Relaxed structures from a DFT study of these cases:
- dicarbonyl(cyclopentadienyl)cobalt adsorbed on a full inhibitor layer of (dimethylamino)trimethylsilane (bound by SiMe3(NMe2) → SiC5H14N* + ½ H2; 1.9 per nm²) on bare Ru(0001)
- the reaction CoCp(CO)2 → C7H4CoO2* + H* (by C-H scission; CoCp(CO)2 = dicarbonyl(cyclopentadienyl)cobalt) at a full inhibitor layer of (dimethylamino)trimethylsilane (bound by SiMe3(NMe2) → SiC5H14N* + ½ H2; 1.9 per nm²) on bare Ru(0001)
- the reaction CoCp(CO)2 → CoCp(CO)2* (between the inhibitors; CoCp(CO)2 = dicarbonyl(cyclopentadienyl)cobalt) at a full inhibitor layer of (dimethylamino)trimethylsilane (bound by SiMe3(NMe2) → SiC5H14N* + ½ H2; 1.9 per nm²) on bare Ru(0001)
- the reaction CoCp(CO)2 → Co(C5H5)(CO)* + CO* (CoCp(CO)2 = dicarbonyl(cyclopentadienyl)cobalt) at a full inhibitor layer of (dimethylamino)trimethylsilane (bound by SiMe3(NMe2) → SiC5H14N* + ½ H2; 1.9 per nm²) on bare Ru(0001)
- the reaction [C5H14NSi]* + CoCp(CO)2 → C5H5* + [C5H14NSi]Co(CO)2* (CoCp(CO)2 = dicarbonyl(cyclopentadienyl)cobalt) at a full inhibitor layer of (dimethylamino)trimethylsilane (bound by SiMe3(NMe2) → SiC5H14N* + ½ H2; 1.9 per nm²) on bare Ru(0001)
- the reaction CoCp(CO)2 → Co(C5H5)(CO)* + CO* (CoCp(CO)2 = dicarbonyl(cyclopentadienyl)cobalt) at a full inhibitor layer of (dimethylamino)trimethylsilane (bound by SiMe3(NMe2) → SiC5H14N* + ½ H2; 1.9 per nm²), less one molecule per cell, on bare Ru(0001)

They can include metastable forms and reference structures, such as a clean host or a free molecule. Learned potentials proposed many of the starting structures, and made any amorphous part.

A slab (C17CoH33N2O2Ru100Si2), relaxed in r2SCAN+rVV10 with the first 50 atoms held:
157
Lattice="13.485 0 0 -6.7425 11.6784 0 0 0 25" pbc="T T F"
Ru 0 1.557 6
Ru 2.697 1.557 6
Ru 5.394 1.557 6
Ru 8.091 1.557 6
Ru 10.788 1.557 6
Ru -1.349 3.893 6
Ru 1.348 3.893 6
Ru 4.045 3.893 6
Ru 6.742 3.893 6
Ru 9.439 3.893 6
Ru -2.697 6.229 6
Ru 0 6.229 6
Ru 2.697 6.229 6
Ru 5.394 6.229 6
Ru 8.091 6.229 6
Ru -4.046 8.564 6
Ru -1.349 8.564 6
Ru 1.348 8.564 6
Ru 4.045 8.564 6
Ru 6.742 8.564 6
Ru -5.394 10.9 6
Ru -2.697 10.9 6
Ru 0 10.9 6
Ru 2.697 10.9 6
Ru 5.394 10.9 6
Ru 1.348 0.779 8.126
Ru 4.045 0.779 8.126
Ru 6.742 0.779 8.126
Ru 9.439 0.779 8.126
Ru 12.136 0.779 8.126
Ru 0 3.114 8.126
Ru 2.697 3.114 8.126
Ru 5.394 3.114 8.126
Ru 8.091 3.114 8.126
Ru 10.788 3.114 8.126
Ru -1.349 5.45 8.126
Ru 1.348 5.45 8.126
Ru 4.045 5.45 8.126
Ru 6.742 5.45 8.126
Ru 9.439 5.45 8.126
Ru -2.697 7.786 8.126
Ru 0 7.786 8.126
Ru 2.697 7.786 8.126
Ru 5.394 7.786 8.126
Ru 8.091 7.786 8.126
Ru -4.046 10.121 8.126
Ru -1.349 10.121 8.126
Ru 1.348 10.121 8.126
Ru 4.045 10.121 8.126
Ru 6.742 10.121 8.126
Ru 5.403 1.562 10.25
Ru 8.089 1.564 10.246
Ru 6.744 3.893 10.244
Ru 5.396 6.226 10.244
Ru 8.083 6.228 10.247
Ru -4.031 8.568 10.226
Ru -1.343 8.559 10.23
Ru 4.036 8.57 10.228
Ru 6.749 8.552 10.245
Ru -2.686 10.893 10.245
Ru 0.004 1.568 10.251
Ru 2.696 1.561 10.254
Ru 10.786 1.557 10.252
Ru -1.34 3.891 10.253
Ru 1.338 3.889 10.254
Ru 4.055 3.907 10.27
Ru 9.434 3.901 10.251
Ru -2.696 6.23 10.257
Ru 0 6.223 10.254
Ru 2.687 6.228 10.255
Ru 1.344 8.576 10.264
Ru -5.395 10.91 10.26
Ru 0.006 10.882 10.255
Ru 2.694 10.893 10.252
Ru 5.391 10.894 10.257
Ru 1.344 0.75 12.326
Ru 4.058 0.774 12.276
Ru 6.747 0.781 12.267
Ru 9.461 0.797 12.291
Ru 12.109 0.757 12.275
Ru 2.716 3.112 12.319
Ru 5.374 3.064 12.339
Ru 10.752 3.127 12.286
Ru -1.373 5.464 12.29
Ru 1.334 5.478 12.28
Ru 3.994 5.467 12.328
Ru 9.475 5.464 12.307
Ru -2.71 7.764 12.283
Ru -0.012 7.764 12.299
Ru 2.677 7.783 12.279
Ru 8.095 7.764 12.308
Ru -4.057 10.1 12.278
Ru -1.379 10.142 12.335
Ru 4.071 10.121 12.289
Ru 6.737 10.086 12.304
Ru -0.017 3.117 12.39
Ru 8.141 3.094 12.368
Ru 5.395 7.834 12.368
Ru 1.362 10.14 12.397
Ru 6.769 5.461 12.495
C 6.797 3.843 13.763
C 5.401 6.396 13.883
H 3.113 3.677 14.231
C 1.312 0.445 14.437
O 4.413 5.843 14.43
Co 6.928 7.24 14.42
C -1.62 10.618 14.406
H 0.129 7.438 14.54
H 5.094 0.018 14.643
H 9.338 0.371 14.597
N -0.084 3.093 14.664
H 11.28 3.07 14.714
N 1.384 10.305 14.679
H -6.313 11.546 14.743
H 7.598 0.692 14.816
H 12.04 1.466 14.821
H -0.873 5.045 14.835
H -2.556 10.186 14.796
H -4.543 11.574 14.789
O 6.668 3.605 14.935
H 0.9 4.966 14.857
H 2.341 8.419 14.9
H 3.434 9.813 14.867
C 8.415 0.017 15.089
C -1.357 2.511 15.138
C 2.882 3.064 15.137
H -3.895 8.033 15.084
C -0.013 4.468 15.198
C 2.462 9.455 15.23
Si 1.305 2.082 15.274
H 3.747 2.412 15.29
Si -0.243 9.82 15.347
C -0.304 7.956 15.413
H -1.341 7.618 15.495
C 8.631 7.762 15.5
H 7.566 9.723 15.633
H 8.759 5.532 15.663
C 8.2 6.443 15.825
C 7.558 8.657 15.79
H 2.912 3.833 15.916
H 8.576 0.083 16.173
H -1.429 2.563 16.233
H -0.036 4.469 16.298
C 6.874 6.524 16.34
H 0.246 7.59 16.287
C 6.475 7.889 16.314
H 2.467 9.487 16.329
H 6.26 5.682 16.615
H 5.505 8.272 16.593
C 1.04 1.848 17.125
C -0.291 10.401 17.136
H -0.382 11.486 17.22
H 0.21 1.175 17.348
H 1.945 1.387 17.533
H -1.176 9.965 17.608
H 0.882 2.781 17.671
H 0.575 10.083 17.723

A slab (C17CoH33N2O2Ru100Si2), relaxed in r2SCAN+rVV10 with the first 50 atoms held:
157
Lattice="13.485 0 0 -6.7425 11.6784 0 0 0 25" pbc="T T F"
Ru 0 1.557 6
Ru 2.697 1.557 6
Ru 5.394 1.557 6
Ru 8.091 1.557 6
Ru 10.788 1.557 6
Ru -1.349 3.893 6
Ru 1.348 3.893 6
Ru 4.045 3.893 6
Ru 6.742 3.893 6
Ru 9.439 3.893 6
Ru -2.697 6.229 6
Ru 0 6.229 6
Ru 2.697 6.229 6
Ru 5.394 6.229 6
Ru 8.091 6.229 6
Ru -4.046 8.564 6
Ru -1.349 8.564 6
Ru 1.348 8.564 6
Ru 4.045 8.564 6
Ru 6.742 8.564 6
Ru -5.394 10.9 6
Ru -2.697 10.9 6
Ru 0 10.9 6
Ru 2.697 10.9 6
Ru 5.394 10.9 6
Ru 1.348 0.779 8.126
Ru 4.045 0.779 8.126
Ru 6.742 0.779 8.126
Ru 9.439 0.779 8.126
Ru 12.136 0.779 8.126
Ru 0 3.114 8.126
Ru 2.697 3.114 8.126
Ru 5.394 3.114 8.126
Ru 8.091 3.114 8.126
Ru 10.788 3.114 8.126
Ru -1.349 5.45 8.126
Ru 1.348 5.45 8.126
Ru 4.045 5.45 8.126
Ru 6.742 5.45 8.126
Ru 9.439 5.45 8.126
Ru -2.697 7.786 8.126
Ru 0 7.786 8.126
Ru 2.697 7.786 8.126
Ru 5.394 7.786 8.126
Ru 8.091 7.786 8.126
Ru -4.046 10.121 8.126
Ru -1.349 10.121 8.126
Ru 1.348 10.121 8.126
Ru 4.045 10.121 8.126
Ru 6.742 10.121 8.126
Ru 0.007 1.565 10.24
Ru 2.695 1.567 10.245
Ru 5.402 1.554 10.247
Ru 8.088 1.556 10.225
Ru 4.048 3.899 10.249
Ru 6.753 3.895 10.241
Ru 9.443 3.889 10.242
Ru -2.7 6.224 10.244
Ru 5.389 6.237 10.233
Ru 8.083 6.235 10.234
Ru 4.043 8.574 10.239
Ru -2.68 10.895 10.245
Ru 10.782 1.557 10.259
Ru -1.347 3.897 10.258
Ru 1.35 3.888 10.263
Ru 0.002 6.219 10.259
Ru 2.694 6.225 10.252
Ru -4.052 8.558 10.251
Ru -1.344 8.564 10.251
Ru 1.344 8.568 10.259
Ru 6.744 8.562 10.279
Ru -5.392 10.911 10.258
Ru 0.008 10.891 10.252
Ru 2.69 10.892 10.256
Ru 5.388 10.89 10.259
Ru 1.334 0.75 12.32
Ru 4.059 0.789 12.276
Ru 6.743 0.828 12.27
Ru 9.455 0.791 12.283
Ru 12.105 0.765 12.269
Ru 2.737 3.125 12.312
Ru 5.399 3.113 12.284
Ru 8.085 3.149 12.338
Ru 10.774 3.098 12.29
Ru 6.758 5.4 12.315
Ru -1.343 5.461 12.279
Ru 1.376 5.462 12.29
Ru 4.052 5.47 12.289
Ru 2.726 7.748 12.286
Ru -2.699 7.775 12.283
Ru 0.003 7.762 12.313
Ru -4.026 10.124 12.283
Ru -1.372 10.14 12.336
Ru 4.035 10.146 12.293
Ru -0.009 3.102 12.389
Ru 5.352 7.766 12.372
Ru 8.114 7.787 12.369
Ru 1.357 10.135 12.387
Ru 6.748 10.143 12.381
Ru 9.429 5.455 12.462
C 6.692 8.519 13.739
C 1.187 0.275 14.397
Co 8.102 4.712 14.422
C 9.734 5.75 14.356
H 0.384 7.289 14.357
C -1.651 10.333 14.442
H 3.033 3.441 14.49
H 9.147 0.434 14.639
H 11.247 3.142 14.642
N -0.115 3.009 14.67
N 1.372 10.256 14.657
H -6.43 11.347 14.685
H 7.375 0.566 14.761
H 11.887 1.488 14.812
H -2.532 9.765 14.782
H 3.464 9.979 14.838
H -4.673 11.398 14.753
H -1.799 11.378 14.758
H 5.898 2.968 14.901
H 0.994 4.808 14.877
H -0.772 5.005 14.864
H 2.519 8.481 14.876
O 6.731 8.577 14.939
C -1.444 2.532 15.105
C 1.503 11.659 15.085
C 0.05 4.373 15.215
H 5.516 5.634 15.15
O -3.07 6.24 15.202
C 2.534 9.523 15.205
Si 1.164 1.878 15.316
H -1.094 7.31 15.35
C -0.097 7.743 15.253
Si -0.201 9.597 15.311
H 3.607 2.06 15.425
C 2.794 2.788 15.352
C 6.577 3.669 15.37
C 6.37 5.077 15.509
H 8.299 2.376 15.995
C 7.838 3.349 15.96
H 0.519 7.38 16.084
H 8.338 0.049 16.178
H 11.93 2.621 16.194
H 2.846 3.442 16.228
C 7.493 5.618 16.189
H 0.025 4.368 16.315
H 2.544 9.558 16.303
H 7.655 6.666 16.388
C 8.392 4.549 16.472
H 9.361 4.653 16.935
C 0.737 1.549 17.119
C -0.272 10.042 17.138
H -0.132 0.898 17.231
H -0.468 11.103 17.308
H 1.587 1.03 17.573
H -1.108 9.486 17.574
H 0.566 2.458 17.703
H 0.625 9.764 17.696

A slab (C17CoH33N2O2Ru100Si2, net moment 1 μB), relaxed in r2SCAN+rVV10 with the first 50 atoms held:
157
Lattice="13.485 0 0 -6.7425 11.6784 0 0 0 25" pbc="T T F"
Ru 0 1.557 6
Ru 2.697 1.557 6
Ru 5.394 1.557 6
Ru 8.091 1.557 6
Ru 10.788 1.557 6
Ru -1.349 3.893 6
Ru 1.348 3.893 6
Ru 4.045 3.893 6
Ru 6.742 3.893 6
Ru 9.439 3.893 6
Ru -2.697 6.229 6
Ru 0 6.229 6
Ru 2.697 6.229 6
Ru 5.394 6.229 6
Ru 8.091 6.229 6
Ru -4.046 8.564 6
Ru -1.349 8.564 6
Ru 1.348 8.564 6
Ru 4.045 8.564 6
Ru 6.742 8.564 6
Ru -5.394 10.9 6
Ru -2.697 10.9 6
Ru 0 10.9 6
Ru 2.697 10.9 6
Ru 5.394 10.9 6
Ru 1.348 0.779 8.126
Ru 4.045 0.779 8.126
Ru 6.742 0.779 8.126
Ru 9.439 0.779 8.126
Ru 12.136 0.779 8.126
Ru 0 3.114 8.126
Ru 2.697 3.114 8.126
Ru 5.394 3.114 8.126
Ru 8.091 3.114 8.126
Ru 10.788 3.114 8.126
Ru -1.349 5.45 8.126
Ru 1.348 5.45 8.126
Ru 4.045 5.45 8.126
Ru 6.742 5.45 8.126
Ru 9.439 5.45 8.126
Ru -2.697 7.786 8.126
Ru 0 7.786 8.126
Ru 2.697 7.786 8.126
Ru 5.394 7.786 8.126
Ru 8.091 7.786 8.126
Ru -4.046 10.121 8.126
Ru -1.349 10.121 8.126
Ru 1.348 10.121 8.126
Ru 4.045 10.121 8.126
Ru 6.742 10.121 8.126
Ru 0.007 1.565 10.239
Ru 2.696 1.567 10.244
Ru 5.401 1.557 10.249
Ru 8.087 1.555 10.226
Ru 6.754 3.895 10.244
Ru 9.442 3.889 10.24
Ru -2.701 6.222 10.245
Ru 5.388 6.236 10.234
Ru 8.081 6.236 10.232
Ru -4.054 8.555 10.249
Ru 4.043 8.573 10.239
Ru -2.681 10.895 10.244
Ru 10.782 1.558 10.258
Ru -1.348 3.898 10.256
Ru 1.35 3.888 10.263
Ru 4.05 3.898 10.251
Ru 0.002 6.219 10.26
Ru 2.694 6.225 10.253
Ru -1.344 8.564 10.252
Ru 1.345 8.569 10.259
Ru 6.745 8.562 10.279
Ru -5.393 10.911 10.26
Ru 0.008 10.891 10.251
Ru 2.69 10.892 10.255
Ru 5.387 10.89 10.259
Ru 1.334 0.75 12.318
Ru 4.058 0.788 12.274
Ru 6.739 0.824 12.272
Ru 9.455 0.792 12.281
Ru 12.103 0.766 12.268
Ru 2.735 3.124 12.312
Ru 5.403 3.114 12.291
Ru 8.088 3.135 12.333
Ru 10.775 3.099 12.288
Ru 6.747 5.411 12.312
Ru -1.34 5.459 12.281
Ru 1.375 5.458 12.29
Ru 4.048 5.47 12.291
Ru 2.727 7.747 12.287
Ru -2.701 7.776 12.284
Ru 0.004 7.761 12.315
Ru -4.025 10.125 12.282
Ru -1.373 10.143 12.332
Ru 4.034 10.145 12.293
Ru -0.011 3.102 12.389
Ru 5.352 7.766 12.37
Ru 8.115 7.784 12.369
Ru 1.357 10.136 12.385
Ru 6.749 10.145 12.383
Ru 9.446 5.456 12.5
C 6.697 8.522 13.736
C 9.773 5.766 14.349
C 1.161 0.26 14.39
Co 8.03 4.679 14.41
H 0.34 7.294 14.352
C -1.665 10.342 14.438
H 3.023 3.412 14.503
H 9.156 0.428 14.63
H 11.236 3.144 14.632
N -0.128 3.001 14.668
N 1.366 10.258 14.655
H -6.466 11.343 14.671
H 7.387 0.575 14.766
H 11.868 1.487 14.802
H -2.546 9.774 14.779
H 3.455 9.959 14.837
H -4.709 11.372 14.755
H -1.814 11.386 14.753
H 5.761 2.997 14.935
H 0.99 4.793 14.88
H -0.775 4.999 14.87
H 2.495 8.471 14.881
O 6.733 8.579 14.936
C -1.46 2.53 15.098
C 1.511 11.66 15.082
C 0.044 4.362 15.219
H 5.419 5.671 15.158
C 2.52 9.514 15.205
Si 1.142 1.86 15.316
O -3.099 6.196 15.269
C -0.12 7.757 15.255
Si -0.212 9.613 15.309
C 2.772 2.767 15.367
C 6.448 3.69 15.404
H -1.119 7.33 15.372
H 3.582 2.037 15.457
C 6.262 5.104 15.524
C 7.684 3.348 16.024
H 8.11 2.361 16.098
H 0.509 7.39 16.075
H 8.356 0.049 16.174
H 11.91 2.617 16.186
H 2.814 3.427 16.24
C 7.39 5.627 16.203
H 0.02 4.353 16.318
H 2.531 9.555 16.303
H 7.574 6.673 16.392
C 8.261 4.545 16.517
H 9.222 4.635 16.998
C 0.702 1.523 17.114
C -0.279 10.075 17.132
H -0.17 0.874 17.217
H -0.457 11.141 17.29
H 1.547 0.999 17.571
H -1.126 9.54 17.574
H 0.53 2.429 17.701
H 0.612 9.788 17.696
